Relaxed structures: Fddd TiGe2(111) on F-43m BN(110)

3 cells of TiGe2(111) on 8 of BN(110), with [01-1] along [1-1-1]; the film is strained by +4.7% and −3.2% in the plane and −0.7% along its normal. The learned potential PET-MAD placed the film on the substrate, for up to three pairs of terminations. DFT then relaxed up to 6 Å on each side of the interface, with the rest of the substrate held and the rest of the film rigid, and the same atoms of each slab alone.

The interface (88 B, 36 Ge, 88 N and 18 Ti atoms), relaxed in r2SCAN+rVV10:
230
Lattice="5.1061 3.6106 0 -5.1061 10.8317 0 0 0 40.32" pbc="T T F"
N -1.277 2.765 7.138
N 1.276 2.765 7.138
N 3.829 2.765 7.138
N -1.277 6.375 7.138
N 1.276 6.375 7.138
N -3.83 9.986 7.138
N -1.277 9.986 7.138
N 1.276 9.986 7.138
B -0.001 3.421 7.358
B 2.553 3.421 7.358
B -2.554 7.031 7.358
B 0 7.031 7.358
B 2.553 7.031 7.358
B -2.554 10.642 7.358
B -0.001 10.642 7.358
B 0 14.253 7.358
N 0 0.923 8.379
B 1.276 1.801 8.361
N 0 4.534 8.379
N 2.553 4.534 8.379
B -1.277 5.412 8.361
B 1.276 5.412 8.361
B 3.829 5.412 8.361
N -2.553 8.144 8.379
N 0 8.144 8.379
N 2.553 8.144 8.379
B -3.83 9.022 8.361
B -1.277 9.022 8.361
B 1.276 9.022 8.361
N -2.553 11.755 8.379
N 0 11.755 8.379
B -1.277 12.633 8.361
N 1.276 2.706 9.686
N 3.829 2.706 9.686
B 0 3.607 9.702
B 2.553 3.607 9.702
N -1.277 6.317 9.686
N 1.276 6.317 9.686
N 3.829 6.317 9.686
B -2.553 7.217 9.702
B 0 7.217 9.702
B 2.553 7.217 9.702
N -3.83 9.928 9.686
N -1.277 9.928 9.686
N 1.276 9.928 9.686
B -2.553 10.828 9.702
B 0 10.828 9.702
B 0 14.439 9.702
N 0 0.903 10.955
B 1.276 1.805 10.955
N 0 4.513 10.955
N 2.553 4.513 10.955
B -1.277 5.416 10.955
B 1.276 5.416 10.955
B 3.83 5.416 10.955
N -2.553 8.124 10.955
N 0 8.124 10.955
N 2.553 8.124 10.955
B -3.83 9.026 10.955
B -1.276 9.026 10.955
B 1.276 9.026 10.955
N -2.553 11.734 10.955
N 0 11.734 10.955
B -1.277 12.637 10.955
B 0 0 12.231
N -1.277 2.708 12.231
N 1.277 2.708 12.231
N 3.83 2.708 12.231
B 0 3.611 12.231
B 2.553 3.611 12.231
N -1.277 6.319 12.231
N 1.276 6.319 12.231
B -2.553 7.221 12.231
B 0 7.221 12.231
B 2.553 7.221 12.231
N -3.83 9.929 12.231
N -1.277 9.929 12.231
N 1.277 9.929 12.231
B -2.553 10.832 12.231
B 0 10.832 12.231
N 0 0.903 13.508
B 1.276 1.805 13.508
N 0 4.513 13.508
N 2.553 4.513 13.508
B -1.277 5.416 13.508
B 1.276 5.416 13.508
B 3.83 5.416 13.508
N -2.553 8.124 13.508
N 0 8.124 13.508
N 2.553 8.124 13.508
B -3.83 9.026 13.508
B -1.276 9.026 13.508
B 1.276 9.026 13.508
N -2.553 11.734 13.508
N 0 11.734 13.508
B -1.277 12.637 13.508
B 0 0 14.784
N -1.277 2.708 14.784
N 1.277 2.708 14.784
N 3.83 2.708 14.784
B 0 3.611 14.784
B 2.553 3.611 14.784
N -1.277 6.319 14.784
N 1.276 6.319 14.784
B -2.553 7.221 14.784
B 0 7.221 14.784
B 2.553 7.221 14.784
N -3.83 9.929 14.784
N -1.277 9.929 14.784
N 1.277 9.929 14.784
B -2.553 10.832 14.784
B 0 10.832 14.784
N 0 0.903 16.061
B 1.276 1.805 16.061
N 0 4.513 16.061
N 2.553 4.513 16.061
B -1.277 5.416 16.061
B 1.276 5.416 16.061
B 3.83 5.416 16.061
N -2.553 8.124 16.061
N 0 8.124 16.061
N 2.553 8.124 16.061
B -3.83 9.026 16.061
B -1.276 9.026 16.061
B 1.276 9.026 16.061
N -2.553 11.734 16.061
N 0 11.734 16.061
B -1.277 12.637 16.061
N 1.275 2.703 17.331
B 0 3.603 17.323
B 2.552 3.602 17.323
N -1.275 6.313 17.33
N 1.278 6.311 17.332
N 3.831 6.313 17.333
B -2.553 7.211 17.318
B 0.003 7.213 17.32
B 2.555 7.213 17.324
N -3.829 9.923 17.332
N -1.275 9.925 17.33
N 1.276 9.924 17.328
B -2.554 10.823 17.322
B 0.001 10.826 17.32
N -1.278 13.537 17.331
B 0 14.433 17.324
N 0.001 0.913 18.646
N -0.001 4.529 18.644
N 2.552 4.528 18.644
N -2.551 8.137 18.637
N 0.002 8.14 18.641
N 2.554 8.142 18.644
N -2.555 11.749 18.642
N -0.001 11.752 18.64
B 1.274 1.794 18.667
B -1.275 5.407 18.664
B 1.276 5.404 18.665
B 3.83 5.402 18.668
B -3.828 9.015 18.663
B -1.276 9.015 18.659
B 1.278 9.018 18.659
B -1.279 12.628 18.662
B -0.003 3.428 19.683
B 2.552 3.425 19.678
B -2.551 7.04 19.674
B 0.005 7.043 19.673
B 2.555 7.042 19.684
B -2.555 10.645 19.675
B 0.001 10.658 19.676
B 0 14.259 19.696
N -1.279 2.759 19.883
N 1.275 2.763 19.881
N 3.826 2.755 19.88
N -1.272 6.377 19.883
N 1.279 6.373 19.878
N -3.827 9.974 19.881
N -1.275 9.983 19.873
N 1.279 9.984 19.869
Ge 0.007 0.82 22.688
Ge 0.102 5.597 22.672
Ge 0.168 10.376 22.725
Ge 3.225 2.924 23.243
Ge -1.877 4.147 23.236
Ge -1.854 8.968 23.249
Ti 0.733 12.784 23.739
Ti 0.713 3.16 23.753
Ti 0.723 7.956 23.77
Ti 3.133 5.498 24.672
Ti -1.977 6.694 24.658
Ti -1.961 11.507 24.665
Ge 0.47 0.694 25.102
Ge 0.448 5.506 25.119
Ge 0.446 10.332 25.153
Ge 2.478 3.116 25.878
Ge 2.482 7.928 25.882
Ge -2.627 9.128 25.88
Ge -0.28 3.156 26.269
Ge -0.287 7.965 26.273
Ge -0.276 12.796 26.263
Ge 1.774 5.528 27.283
Ge 1.776 10.338 27.297
Ge -3.329 11.549 27.288
Ti 4.18 4.364 27.53
Ti -0.931 5.564 27.537
Ti -0.934 10.38 27.54
Ti 1.032 3.158 28.559
Ti 1.031 7.972 28.559
Ti -4.075 9.176 28.559
Ge 3.43 6.775 28.853
Ge -1.676 7.979 28.853
Ge -1.676 12.793 28.853
Ge 0.411 0.76 29.869
Ge 0.411 5.574 29.869
Ge 0.411 10.388 29.869
Ge 2.786 4.408 30.133
Ge -2.32 5.612 30.133
Ge -2.32 10.426 30.133
Ge -0.248 3.191 31.011
Ge -0.248 8.005 31.011
Ge -0.248 12.819 31.011
Ti 2.139 2.03 31.449
Ti 2.139 6.844 31.449
Ti -2.967 8.048 31.449
Ti 4.153 4.365 32.366
Ti -0.954 5.568 32.366
Ti -0.953 10.382 32.366
Ge 1.532 4.519 32.716
Ge 1.532 9.334 32.716
Ge -3.574 10.537 32.716
Ge -0.793 3.13 33.448
Ge -0.793 7.944 33.448
Ge -0.793 12.758 33.448

The strained slab of Fddd TiGe2(111) alone (36 Ge and 18 Ti atoms), relaxed in r2SCAN+rVV10:
54
Lattice="5.1061 3.6106 0 -5.1061 10.8317 0 0 0 24" pbc="T T F"
Ge 0.976 0.756 6.56
Ge 0.976 5.57 6.559
Ge 0.976 10.385 6.56
Ge 3.788 2.979 7.265
Ge -1.318 4.183 7.265
Ge -1.318 8.997 7.265
Ti 1.192 3.139 7.674
Ti 1.192 7.953 7.674
Ti -3.914 9.156 7.674
Ti 3.203 5.476 8.615
Ti -1.903 6.68 8.615
Ti -1.903 11.494 8.615
Ge 0.474 0.721 8.995
Ge 0.474 5.535 8.995
Ge 0.474 10.349 8.996
Ge 2.604 3.093 9.878
Ge 2.604 7.907 9.878
Ge -2.502 9.11 9.878
Ge -0.159 3.142 10.195
Ge -0.159 7.956 10.195
Ge -0.159 12.77 10.195
Ge 1.861 5.523 11.194
Ge 1.861 10.337 11.194
Ge -3.245 11.541 11.194
Ti 4.271 4.356 11.491
Ti -0.835 5.559 11.491
Ti -0.835 10.374 11.491
Ti 1.125 3.145 12.498
Ti 1.125 7.959 12.498
Ti -3.981 9.163 12.498
Ge 3.524 6.763 12.792
Ge -1.582 7.966 12.792
Ge -1.582 12.78 12.792
Ge 0.505 0.747 13.808
Ge 0.505 5.561 13.808
Ge 0.505 10.375 13.808
Ge 2.88 4.395 14.072
Ge -2.226 5.599 14.072
Ge -2.226 10.413 14.072
Ge -0.154 3.178 14.95
Ge -0.154 7.992 14.95
Ge -0.154 12.806 14.95
Ti 2.233 2.017 15.388
Ti 2.233 6.832 15.388
Ti -2.873 8.035 15.388
Ti 4.247 4.352 16.305
Ti -0.86 5.555 16.305
Ti -0.86 10.37 16.305
Ge 1.626 4.507 16.655
Ge 1.626 9.321 16.655
Ge -3.48 10.524 16.655
Ge -0.699 3.117 17.387
Ge -0.699 7.931 17.387
Ge -0.699 12.746 17.387
